Relaxed structures from a DFT study of these cases:
- rutile TiO2 with 1 Sr for Ti and 2 F for O in 16 formula units; lowest arrangement found, stress-free
- anatase TiO2 with 1 Sr for Ti and 2 F for O in 16 formula units; lowest arrangement found, stress-free
- α-PbO2-type TiO2 with 1 Sr for Ti and 2 F for O in 16 formula units; lowest arrangement found, stress-free

They can include metastable forms, forms that only their symmetry keeps from distorting, and reference structures, such as a clean host or a free molecule. Many lattices were held, and may come from another functional. Learned potentials proposed many of the starting structures, and made any amorphous part.

A crystal, started in the rutile structure (2 F, 30 O, 1 Sr and 15 Ti atoms), loosely relaxed in PBEsol with the lattice free:
48
Lattice="4.6556 4.6571 5.955 4.6711 4.6758 -5.9812 -4.6321 4.6522 -5.9694" pbc="T T T"
O 0.925 8.349 -10.501
O -1.387 7.786 -8.966
Ti 0.082 9.333 -9.009
O 1.447 10.684 -8.995
Ti -2.269 7.01 -7.52
Ti 2.335 7.064 -7.472
O 1 8.331 -7.501
Ti 2.421 11.632 -7.531
O 1.453 6.065 -6.043
O -1.392 7.778 -6.012
O 3.275 7.897 -6.042
Ti 0.071 9.322 -5.966
O 1.444 10.674 -5.998
Ti 0.161 4.772 -5.89
Ti 2.407 7.096 -4.608
Ti 2.432 11.57 -4.556
O 0.943 3.768 -4.476
O 3.719 5.527 -4.461
O -0.857 5.559 -4.48
O 0.916 8.344 -4.475
O 5.627 8.397 -4.546
O 3.776 10.25 -4.548
O 3.39 8.006 -3.409
F 1.389 6.014 -3.231
O -1.408 3.197 -2.971
Ti -0.094 4.516 -3.022
O 6.075 10.695 -2.97
Ti 4.673 9.281 -2.94
O 0.948 3.772 -1.537
O 3.867 5.308 -1.522
O -0.847 5.565 -1.538
Sr 2.507 7.137 -1.504
O 5.459 8.323 -1.506
O 0.685 8.494 -1.523
O 3.699 10.085 -1.509
Ti -0.042 0.1 -0.062
O 7.813 7.885 -0.056
O 1.367 1.393 -0.011
Ti 0.096 4.691 -0.015
O 1.38 5.984 0.197
F 3.358 7.967 0.398
Ti 2.287 2.363 1.439
O 3.725 5.518 1.416
Ti 2.152 6.889 1.585
O 6.038 6.055 2.943
O 3.146 3.213 2.971
Ti 4.65 4.742 2.968
O 3.693 5.609 4.439

A crystal, started in the rutile structure (2 F, 30 O, 1 Sr and 15 Ti atoms), loosely relaxed in PBEsol with the lattice free:
48
Lattice="4.6024 4.6058 5.9955 4.5942 4.627 -6.0054 -4.6926 4.7175 -6.0118" pbc="T T T"
O 0.87 8.395 -10.56
O -1.479 7.892 -9.032
Ti -0.019 9.359 -8.99
O 1.358 10.695 -9.011
Ti 2.209 7.112 -7.514
O 0.858 8.368 -7.522
Ti -0.005 4.787 -6.074
O 1.346 6.051 -6.1
O 3.171 7.861 -6.072
O 1.357 10.693 -6.051
O -1.482 7.892 -6.02
Ti 4.465 9.342 -6.047
Ti -0.027 9.356 -6.038
Ti -4.582 4.65 -5.903
O 0.856 3.669 -4.551
O -0.995 5.508 -4.572
Ti 2.37 6.852 -4.57
O 3.739 5.496 -4.501
O 5.465 8.285 -4.481
O 0.832 8.416 -4.514
O 3.593 10.152 -4.508
O 1.279 5.927 -3.443
O 3.195 7.87 -3.279
Ti -0.125 4.718 -3.136
Ti -0.004 9.276 -3.147
Ti 4.391 9.251 -3.066
O -1.437 3.227 -2.958
O 5.953 10.644 -2.939
Ti 2.201 2.445 -1.505
O 0.943 3.819 -1.504
O 3.854 5.381 -1.52
O -0.805 5.632 -1.537
Sr 2.053 6.846 -1.501
Ti 6.85 7.063 -1.512
O 5.421 8.285 -1.501
O 0.629 8.642 -1.533
O 3.6 10.063 -1.515
O 1.37 1.44 -0.031
O 7.784 7.833 -0.021
F 3.232 7.856 0.238
O 1.265 5.89 0.406
Ti 2.204 2.409 1.469
O 3.72 5.513 1.463
Ti 6.825 7.002 1.512
Ti 2.241 6.765 1.654
O 3.18 3.217 2.993
O 5.966 6.056 2.998
F 3.591 5.592 4.494

A crystal, started in the rutile structure (2 F, 30 O, 1 Sr and 15 Ti atoms), loosely relaxed in PBEsol with the lattice free:
48
Lattice="4.619 4.6134 6.0044 4.5966 4.6182 -5.9909 -4.683 4.6824 -6.0082" pbc="T T T"
O 0.82 8.395 -10.533
O -1.477 7.854 -8.99
O 1.367 10.677 -8.965
Ti 0.033 9.303 -8.942
Ti 2.164 6.78 -7.468
O 0.894 8.324 -7.486
Ti 0.063 9.27 -6.058
O 1.306 6.028 -6.019
O -1.464 7.849 -5.989
O 3.137 7.843 -6.045
Ti 4.389 9.164 -6.01
O 1.373 10.676 -5.999
Ti 4.487 4.78 -5.866
O 0.867 3.69 -4.482
O -1.01 5.55 -4.494
Ti 2.158 7.046 -4.506
O 5.466 8.306 -4.482
O 3.629 10.152 -4.504
O 3.705 5.53 -4.442
O 0.807 8.423 -4.439
O 1.265 5.949 -3.373
O 3.19 7.887 -3.234
Ti -0.117 4.755 -3.064
Ti 4.421 9.272 -3.073
O -1.448 3.246 -2.914
O 5.958 10.651 -2.937
Ti 2.234 2.418 -1.503
O 3.878 5.359 -1.48
O -0.804 5.621 -1.477
Ti 6.847 7.073 -1.482
O 5.431 8.298 -1.466
F 0.71 8.57 -1.502
O 3.599 10.085 -1.499
O 0.952 3.828 -1.447
Sr 2.108 6.791 -1.44
O 1.358 1.439 0.004
O 7.786 7.861 0.013
Ti 4.449 9.256 -0.043
O 3.228 7.897 0.292
F 1.271 5.92 0.453
Ti 2.252 2.405 1.479
O 3.683 5.549 1.481
Ti 6.828 7.047 1.529
Ti 2.289 7.139 1.677
Ti 4.481 4.793 2.891
O 3.176 3.25 3.021
O 5.96 6.069 3.04
O 3.665 5.541 4.53

A crystal, started in the rutile structure (2 F, 30 O, 1 Sr and 15 Ti atoms), loosely relaxed in PBEsol with the lattice free:
48
Lattice="4.6188 4.6001 6.0074 4.5862 4.6103 -5.9899 -4.7234 4.715 -6.015" pbc="T T T"
O 0.721 8.441 -10.583
O -1.504 7.879 -9.047
O 1.293 10.683 -9.042
Ti 0.017 9.131 -8.901
Ti -2.367 6.885 -7.582
Ti 2.386 7.052 -7.559
O 0.848 8.335 -7.524
Ti 2.254 11.472 -7.54
O 1.292 6.086 -6.141
O -1.526 7.884 -6.073
O 3.122 7.894 -6.094
O 1.301 10.708 -6.058
Ti 1.945 7.049 -4.734
O 0.864 3.765 -4.558
O -1.004 5.643 -4.567
F 3.619 5.58 -4.58
Ti -2.35 6.876 -4.574
O 0.736 8.431 -4.536
O 5.447 8.388 -4.53
O 3.598 10.23 -4.545
Ti 2.247 11.525 -4.543
F 3.205 7.979 -3.507
O 1.282 6.022 -3.372
O -1.448 3.308 -3.024
Ti 0.058 4.657 -3.022
Ti 4.7 9.361 -3.037
O 5.938 10.692 -2.982
O 3.84 5.323 -1.55
O -0.929 5.649 -1.578
Sr 2.39 7.08 -1.614
O 5.284 8.303 -1.567
O 0.609 8.565 -1.571
O 3.521 10.097 -1.6
O 0.891 3.85 -1.548
Ti -0.134 9.27 -0.112
O 1.361 1.429 -0.046
Ti 0.077 4.643 0.016
Ti 4.488 4.619 0.007
O 7.749 7.843 -0.046
Ti 4.617 9.164 0.006
O 1.285 6.05 0.205
O 3.2 7.996 0.317
O 3.658 5.533 1.436
Ti 2.172 7.055 1.465
O 3.136 3.243 2.961
Ti 4.421 4.66 2.973
O 5.968 6.057 2.956
O 3.633 5.572 4.455

A crystal, started in the rutile structure (2 F, 30 O, 1 Sr and 15 Ti atoms), relaxed in PBEsol with the lattice free:
48
Lattice="4.7 4.6814 6.0093 4.6732 4.6773 -5.9857 -4.6252 4.6025 -6.0063" pbc="T T T"
Sr 0.166 9.155 -9.078
Ti 2.451 11.644 -7.568
Ti 2.402 7.113 -7.465
O 0.992 8.275 -7.15
Ti 0.114 4.755 -6.038
O 1.422 6.032 -6.032
O 3.28 7.91 -6.026
O 3.683 5.649 -4.812
O 0.848 3.732 -4.524
O -0.878 5.6 -4.528
Ti -2.206 6.998 -4.469
Ti 2.462 7.011 -4.482
O 0.963 8.366 -4.503
O 5.593 8.498 -4.51
O 3.739 10.236 -4.534
O -1.579 3.295 -3.055
Ti 0.191 9.205 -3.051
O 6.033 10.867 -3.064
F 3.006 3.15 -3.034
Ti 0.144 4.735 -3.031
O 1.496 6.024 -3.046
O 6.212 6.329 -3.014
O 3.298 7.839 -3.016
Ti 4.781 9.438 -3.008
O 0.851 3.728 -1.553
O -0.868 5.603 -1.55
O 0.941 8.384 -1.578
Ti 2.487 7.018 -1.452
O 5.606 8.512 -1.549
O 3.75 10.24 -1.531
Ti 2.153 2.181 -1.409
O 3.705 5.625 -1.271
Ti 9.125 9.379 -0.181
O 3.156 3.25 -0.073
O 6.079 6.135 -0.069
O 1.37 1.414 0.001
Ti 4.535 4.58 -0.006
Ti 0.108 4.728 -0.007
O 1.44 6.04 -0.033
O 3.272 7.895 -0.012
O 7.87 7.951 0.019
F 1.016 8.258 1.028
Ti 6.861 6.874 1.366
O 3.777 5.594 1.532
Ti 2.524 6.915 1.491
O 3.294 3.322 2.954
O 6.065 6.087 2.969
O 3.744 5.596 4.389

A crystal, started in the rutile structure (2 F, 30 O, 1 Sr and 15 Ti atoms), relaxed in r2SCAN+rVV10 with the lattice free:
48
Lattice="4.6784 4.6606 6.0247 4.6586 4.6614 -6.0101 -4.6124 4.5955 -6.0254" pbc="T T T"
Sr 0.213 9.057 -9.117
Ti 2.405 7.077 -7.494
O 1.01 8.244 -7.156
Ti 0.075 4.761 -6.051
O 1.429 6.005 -6.047
O 3.289 7.876 -6.042
O 3.686 5.611 -4.8
O 0.848 3.714 -4.535
O -0.874 5.581 -4.547
Ti 2.459 6.97 -4.507
O 0.96 8.334 -4.519
O 5.584 8.465 -4.522
O 3.727 10.206 -4.546
O -1.573 3.294 -3.065
Ti 0.095 4.748 -3.05
O 1.484 6.008 -3.053
Ti 0.193 9.156 -3.061
O 5.998 10.851 -3.081
F 2.986 3.145 -3.039
O 6.19 6.289 -3.027
O 3.291 7.822 -3.032
Ti 4.723 9.429 -3.047
O 0.849 3.712 -1.557
Ti 6.977 7.079 -1.577
O 0.938 8.35 -1.583
O 5.597 8.475 -1.56
O -0.864 5.582 -1.544
Ti 2.486 6.977 -1.48
O 3.738 10.21 -1.54
Ti 2.123 2.203 -1.416
O 3.7 5.586 -1.314
Ti 9.096 9.344 -0.182
O 3.153 3.235 -0.069
O 6.042 6.111 -0.066
O 1.359 1.416 -0.001
Ti 4.535 4.57 -0.016
Ti 0.066 4.739 -0.05
O 1.444 6.013 -0.03
O 3.283 7.859 -0.027
O 7.848 7.914 0.017
F 1.041 8.238 0.996
Ti 6.799 6.877 1.371
Ti 2.344 2.436 1.537
O 3.765 5.564 1.531
Ti 2.522 6.882 1.475
O 3.271 3.309 2.966
O 6.04 6.055 2.977
O 3.729 5.568 4.405

A crystal, started in the rutile structure (2 F, 30 O, 1 Sr and 15 Ti atoms), relaxed in LDA with the lattice free:
48
Lattice="4.6245 4.6059 5.9535 4.6117 4.6115 -5.9481 -4.5779 4.565 -5.958" pbc="T T T"
Sr 0.217 8.957 -9.017
Ti 2.365 6.99 -7.442
O 0.995 8.162 -7.067
Ti 0.058 4.698 -5.986
O 1.415 5.948 -5.975
O 3.255 7.804 -5.978
O 3.658 5.553 -4.737
O 0.829 3.682 -4.482
O -0.883 5.541 -4.499
Ti 2.419 6.886 -4.477
O 0.943 8.253 -4.478
O 5.518 8.384 -4.476
O 3.673 10.116 -4.5
F 2.944 3.133 -3.003
O -1.558 3.286 -3.035
Ti 0.069 4.687 -3.015
O 1.458 5.96 -3.016
O 6.106 6.226 -3.001
O 3.253 7.766 -3.004
Ti 0.179 9.076 -3.037
Ti 4.643 9.303 -3.012
O 5.933 10.749 -3.045
Ti 6.919 6.992 -1.565
O 0.92 8.272 -1.562
O 0.826 3.677 -1.545
O -0.877 5.541 -1.524
Ti 2.441 6.896 -1.486
O 5.529 8.393 -1.548
O 3.68 10.118 -1.525
Ti 2.109 2.183 -1.403
O 3.664 5.529 -1.317
Ti 9.017 9.248 -0.191
O 3.11 3.209 -0.079
O 5.968 6.043 -0.079
O 1.339 1.399 0.011
Ti 4.496 4.535 -0.016
Ti 0.04 4.667 -0.04
O 1.426 5.953 -0.032
O 3.247 7.787 -0.033
O 7.76 7.833 0.021
F 1.021 8.157 0.973
Ti 6.737 6.804 1.348
Ti 2.471 6.804 1.438
Ti 2.325 2.397 1.512
O 3.726 5.505 1.517
O 3.237 3.274 2.934
O 5.979 5.992 2.939
O 3.689 5.514 4.346

A crystal, started in the columbite structure (2 F, 30 O, 1 Sr and 15 Ti atoms), loosely relaxed in PBEsol with the lattice free:
48
Lattice="4.5671 5.5226 -0.0379 4.6386 -5.5818 -0.0305 0.074 0.0065 -9.8871" pbc="T T T"
O 8.15 -0.61 -9.635
O 3.459 -0.758 -9.489
O 3.346 2.119 -9.505
F 3.606 -3.333 -9.233
Ti 6.909 -1.761 -8.758
Ti 4.826 -4.721 -8.579
Ti 4.579 0.953 -8.628
Ti 2.343 -1.783 -8.51
O 5.944 -3.47 -7.87
O 5.916 2.052 -7.879
O 5.678 -0.74 -7.813
O 1.074 -0.635 -7.791
O 8.194 0.599 -7.087
O 3.363 3.415 -7.089
O 3.399 -2.137 -6.97
O 3.544 0.621 -7.004
Ti 6.957 1.718 -6.237
Ti 2.435 1.856 -6.224
Ti 4.581 4.496 -6.155
Ti 4.683 -1.018 -6.141
O 5.882 3.414 -5.495
O 1.117 0.638 -5.424
O 5.685 0.617 -5.414
O 5.913 -2.145 -5.339
O 3.444 -3.5 -4.594
O 3.61 -0.684 -4.598
O 8.224 -0.736 -4.623
O 3.347 2.11 -4.603
Ti 4.821 -4.553 -3.939
Ti 4.601 0.958 -3.768
Ti 2.316 -1.789 -3.738
Ti 6.927 -1.788 -3.686
O 5.732 2.217 -3.224
O 5.923 -3.428 -2.947
O 1.171 -0.643 -2.88
O 5.75 -0.59 -2.834
F 8.387 0.412 -2.407
O 3.425 -2.013 -2.221
O 3.571 0.715 -2.093
O 3.337 3.435 -2.075
Sr 6.905 1.596 -1.288
Ti 4.562 -0.987 -1.222
Ti 2.334 1.808 -1.25
Ti 4.699 4.52 -1.244
O 5.833 -2.165 -0.458
O 0.97 0.702 -0.425
O 5.738 3.469 -0.3
O 5.352 0.431 -0.22

A crystal, started in the columbite structure (2 F, 30 O, 1 Sr and 15 Ti atoms), loosely relaxed in PBEsol with the lattice free:
48
Lattice="4.6163 5.5626 -0.0512 4.5847 -5.5365 -0.0247 0.082 0.0238 -9.8893" pbc="T T T"
O 8.158 -0.499 -9.658
O 3.47 -0.629 -9.509
O 3.369 2.213 -9.524
O 3.544 -3.265 -9.172
Ti 6.965 -1.689 -8.805
Ti 4.66 -4.529 -8.626
Ti 2.412 -1.758 -8.571
Ti 4.595 1.048 -8.647
O 5.936 -3.377 -7.855
O 5.7 -0.657 -7.838
O 1.075 -0.637 -7.794
O 5.902 2.128 -7.828
O 3.407 3.471 -7.106
O 3.586 0.685 -7.003
O 8.214 0.704 -7.049
O 3.388 -2.05 -6.917
Ti 4.72 -0.95 -6.261
Ti 2.405 1.913 -6.29
Ti 4.667 4.585 -6.282
Ti 6.928 1.821 -6.231
O 5.905 -2.047 -5.355
O 1.163 0.692 -5.425
O 5.699 0.706 -5.382
O 5.926 3.488 -5.447
O 8.236 -0.622 -4.651
O 3.612 -0.574 -4.599
O 3.386 2.176 -4.588
O 3.381 -3.416 -4.531
Ti 4.787 -4.492 -3.946
Ti 2.381 -1.706 -3.798
Ti 4.484 0.922 -3.834
Ti 6.982 -1.659 -3.73
F 5.723 2.299 -3.173
O 5.89 -3.366 -2.955
O 1.184 -0.647 -2.905
O 5.751 -0.501 -2.848
F 8.399 0.509 -2.431
O 3.418 -1.955 -2.229
O 3.591 0.777 -2.132
O 3.398 3.5 -2.111
Sr 6.944 1.68 -1.276
Ti 2.269 1.85 -1.267
Ti 4.742 4.579 -1.275
Ti 4.55 -0.897 -1.247
O 5.834 -2.089 -0.485
O 0.99 0.732 -0.472
O 5.78 3.541 -0.322
O 5.371 0.508 -0.232

A crystal, started in the columbite structure (SrTi15O30F2), loosely relaxed in PBEsol with the lattice free:
{"group": "C2", "cell": {"a": 9.241, "b": 11.127, "c": 9.846, "beta": 90.97}, "sites": [["F", "4c", 0.1332, 0.4545, 0.6923], ["O", "4c", 0.1086, 0.9494, 0.6678], ["O", "4c", 0.1118, 0.4415, 0.1674], ["O", "4c", 0.113, 0.5616, 0.9225], ["O", "4c", 0.1131, 0.9434, 0.1637], ["O", "4c", 0.1136, 0.063, 0.9119], ["O", "4c", 0.1154, 0.063, 0.4168], ["O", "4c", 0.1205, 0.6873, 0.6692], ["O", "4c", 0.1215, 0.5726, 0.4018], ["O", "4c", 0.1286, 0.204, 0.658], ["O", "4c", 0.1314, 0.81, 0.9195], ["O", "4c", 0.1362, 0.819, 0.412], ["O", "4c", 0.1362, 0.3121, 0.9165], ["O", "4c", 0.1368, 0.1905, 0.1631], ["O", "4c", 0.1396, 0.6961, 0.1608], ["O", "4c", 0.1714, 0.2973, 0.3953], ["Sr", "2b", 0, 0.3996, 0.5], ["Ti", "2a", 0, 0.4112, 0], ["Ti", "2a", 0, 0.9147, 0], ["Ti", "2b", 0, 0.9186, 0.5], ["Ti", "4c", 0.0048, 0.0975, 0.7429], ["Ti", "4c", 0.0085, 0.5938, 0.2406], ["Ti", "4c", 0.2334, 0.8311, 0.2398], ["Ti", "4c", 0.2413, 0.8432, 0.7561], ["Ti", "4c", 0.2419, 0.6663, 0.5086], ["Ti", "4c", 0.2435, 0.1615, 0.0076]]}

A crystal, started in the columbite structure (2 F, 30 O, 1 Sr and 15 Ti atoms), loosely relaxed in PBEsol with the lattice free:
48
Lattice="4.6045 5.5369 -0.0549 4.5986 -5.5319 -0.0404 0.1029 0.0131 -9.9449" pbc="T T T"
O 4.032 -0.335 -9.827
O 3.55 -3.483 -9.732
O 8.306 -0.683 -9.577
O 3.426 2.155 -9.523
Ti 4.586 -4.544 -8.792
Ti 6.967 -1.78 -8.791
Sr 2.445 -1.587 -8.772
Ti 4.598 0.977 -8.563
O 5.894 -3.435 -7.912
O 5.681 -0.698 -7.909
O 5.895 2.03 -7.828
F 0.927 -0.482 -7.592
O 3.514 0.586 -7.137
O 8.131 0.645 -7.131
O 3.372 3.42 -7.062
O 3.53 -2.226 -6.775
Ti 6.972 1.804 -6.295
Ti 4.68 -0.989 -6.216
Ti 2.207 1.823 -6.21
Ti 4.433 4.568 -6.106
O 5.926 -2.133 -5.396
O 5.68 0.676 -5.425
O 5.852 3.49 -5.444
O 1.043 0.699 -5.341
O 3.597 -0.627 -4.595
O 8.142 -0.641 -4.582
O 3.377 2.117 -4.631
O 3.366 -3.425 -4.512
Ti 2.283 -1.732 -3.856
Ti 4.642 0.996 -3.865
Ti 4.618 -4.513 -3.729
Ti 6.912 -1.866 -3.701
O 5.921 2.116 -3.068
O 5.724 -0.631 -2.994
O 5.901 -3.418 -2.881
O 1.088 -0.653 -2.91
O 3.641 0.727 -2.166
O 8.228 0.683 -2.195
O 3.388 -2.058 -2.141
O 3.344 3.42 -2.099
Ti 7.018 1.961 -1.525
Ti 4.694 -0.955 -1.393
Ti 4.641 4.567 -1.316
Ti 2.402 1.731 -1.212
O 5.73 3.276 -0.777
F 5.948 0.657 -0.602
O 5.899 -2.105 -0.471
O 1.138 0.551 -0.311

A crystal, started in the columbite structure (2 F, 30 O, 1 Sr and 15 Ti atoms), loosely relaxed in PBEsol with the lattice free:
48
Lattice="4.5986 5.5545 -0.0225 4.5803 -5.5394 -0.0299 0.0566 -0.0067 -9.9244" pbc="T T T"
F 3.812 -0.415 -9.834
F 3.471 -3.552 -9.652
O 8.214 -0.698 -9.543
O 3.404 2.121 -9.524
Ti 6.933 -1.804 -8.741
Sr 2.409 -1.667 -8.689
Ti 4.752 1.029 -8.657
Ti 4.718 -4.73 -8.63
O 5.852 -3.404 -7.899
O 5.607 -0.689 -7.939
O 5.825 2.056 -7.732
O 0.893 -0.461 -7.589
O 3.522 0.595 -7.152
O 8.046 0.685 -7.055
O 3.348 3.436 -7.055
O 3.515 -2.229 -6.717
Ti 2.259 1.748 -6.254
Ti 4.654 -0.963 -6.218
Ti 6.984 1.824 -6.138
Ti 4.504 4.568 -6.121
O 5.908 -2.1 -5.395
O 5.639 0.68 -5.376
O 1.047 0.729 -5.308
O 5.846 3.498 -5.347
O 3.566 -0.62 -4.561
O 3.353 2.132 -4.629
O 3.332 -3.432 -4.455
O 8.122 -0.622 -4.541
Ti 6.946 -1.867 -3.792
Ti 2.306 -1.738 -3.756
Ti 4.585 0.981 -3.847
Ti 4.613 -4.539 -3.668
O 5.705 -0.634 -2.985
O 5.849 2.103 -3.009
O 5.864 -3.415 -2.867
O 1.065 -0.639 -2.892
O 3.371 -2.07 -2.093
O 3.6 0.7 -2.136
O 8.176 0.694 -2.111
O 3.333 3.424 -2.102
Ti 4.745 -0.997 -1.474
Ti 6.781 1.814 -1.436
Ti 4.59 4.581 -1.281
Ti 2.389 1.772 -1.232
O 5.733 3.33 -0.721
O 5.845 -2.101 -0.458
O 5.76 0.701 -0.437
O 1.135 0.579 -0.294

A crystal, started in the columbite structure (SrTi15O30F2), relaxed in PBEsol with the lattice free:
{"group": "C2", "cell": {"a": 9.168, "b": 11.079, "c": 9.928, "beta": 90.92}, "sites": [["F", "4c", 0.1582, 0.7893, 0.3863], ["O", "4c", 0.1099, 0.4399, 0.6675], ["O", "4c", 0.1108, 0.4411, 0.1652], ["O", "4c", 0.1115, 0.0599, 0.9255], ["O", "4c", 0.1122, 0.5581, 0.911], ["O", "4c", 0.1159, 0.5593, 0.4178], ["O", "4c", 0.1185, 0.9346, 0.1629], ["O", "4c", 0.122, 0.0648, 0.4015], ["O", "4c", 0.1237, 0.1899, 0.6656], ["O", "4c", 0.1273, 0.9511, 0.6971], ["O", "4c", 0.1273, 0.698, 0.6556], ["O", "4c", 0.1302, 0.3075, 0.9229], ["O", "4c", 0.1358, 0.807, 0.9166], ["O", "4c", 0.1387, 0.1889, 0.1645], ["O", "4c", 0.1418, 0.6861, 0.1621], ["O", "4c", 0.1433, 0.3131, 0.4211], ["Sr", "2b", 0, 0.8963, 0.5], ["Ti", "2a", 0, 0.4252, 0], ["Ti", "2a", 0, 0.9078, 0], ["Ti", "2b", 0, 0.4127, 0.5], ["Ti", "4c", 0.0074, 0.0872, 0.7569], ["Ti", "4c", 0.0107, 0.5916, 0.2543], ["Ti", "4c", 0.2315, 0.3392, 0.7699], ["Ti", "4c", 0.2392, 0.1597, 0.4935], ["Ti", "4c", 0.2482, 0.1598, 0.0083], ["Ti", "4c", 0.25, 0.3365, 0.2471]]}

A crystal, started in the columbite structure (SrTi15O30F2), loosely relaxed in r2SCAN+rVV10 with the lattice free:
{"group": "C2", "cell": {"a": 9.165, "b": 11.078, "c": 9.938, "beta": 90.94}, "sites": [["F", "4c", 0.1586, 0.7887, 0.3855], ["O", "4c", 0.1103, 0.4406, 0.6673], ["O", "4c", 0.1112, 0.4416, 0.1649], ["O", "4c", 0.1118, 0.0595, 0.9252], ["O", "4c", 0.1127, 0.5577, 0.9108], ["O", "4c", 0.1163, 0.5592, 0.4174], ["O", "4c", 0.1187, 0.9349, 0.163], ["O", "4c", 0.1225, 0.064, 0.4021], ["O", "4c", 0.1226, 0.1905, 0.6658], ["O", "4c", 0.1266, 0.6987, 0.6551], ["O", "4c", 0.1279, 0.9516, 0.6963], ["O", "4c", 0.1298, 0.3072, 0.9225], ["O", "4c", 0.1354, 0.8067, 0.9163], ["O", "4c", 0.1386, 0.1891, 0.1646], ["O", "4c", 0.1416, 0.6865, 0.1616], ["O", "4c", 0.1432, 0.3129, 0.4212], ["Sr", "2b", 0, 0.8943, 0.5], ["Ti", "2a", 0, 0.4246, 0], ["Ti", "2a", 0, 0.9076, 0], ["Ti", "2b", 0, 0.4129, 0.5], ["Ti", "4c", 0.0068, 0.0868, 0.7567], ["Ti", "4c", 0.0105, 0.5921, 0.2543], ["Ti", "4c", 0.2312, 0.3394, 0.7697], ["Ti", "4c", 0.2386, 0.1594, 0.494], ["Ti", "4c", 0.2481, 0.1595, 0.0082], ["Ti", "4c", 0.25, 0.3371, 0.2471]]}

A crystal, started in the columbite structure (SrTi15O30F2), loosely relaxed in LDA with the lattice free:
{"group": "C2", "cell": {"a": 9.096, "b": 10.956, "c": 9.85, "beta": 90.96}, "sites": [["F", "4c", 0.1579, 0.7888, 0.3856], ["O", "4c", 0.1098, 0.4409, 0.6678], ["O", "4c", 0.1106, 0.4413, 0.1657], ["O", "4c", 0.1112, 0.0593, 0.9257], ["O", "4c", 0.1123, 0.558, 0.9107], ["O", "4c", 0.1159, 0.5591, 0.418], ["O", "4c", 0.1181, 0.9353, 0.1635], ["O", "4c", 0.1217, 0.064, 0.4015], ["O", "4c", 0.1237, 0.191, 0.6653], ["O", "4c", 0.1273, 0.6984, 0.6549], ["O", "4c", 0.1276, 0.9517, 0.6964], ["O", "4c", 0.1301, 0.3069, 0.9235], ["O", "4c", 0.1358, 0.8069, 0.9161], ["O", "4c", 0.1387, 0.1892, 0.1649], ["O", "4c", 0.1423, 0.6866, 0.1619], ["O", "4c", 0.1434, 0.313, 0.4214], ["Sr", "2b", 0, 0.895, 0.5], ["Ti", "2a", 0, 0.4255, 0], ["Ti", "2a", 0, 0.9084, 0], ["Ti", "2b", 0, 0.4136, 0.5], ["Ti", "4c", 0.0066, 0.0863, 0.7567], ["Ti", "4c", 0.0096, 0.5916, 0.2544], ["Ti", "4c", 0.2313, 0.3386, 0.7698], ["Ti", "4c", 0.2382, 0.1597, 0.4952], ["Ti", "4c", 0.2481, 0.1604, 0.0077], ["Ti", "4c", 0.2496, 0.3356, 0.2478]]}
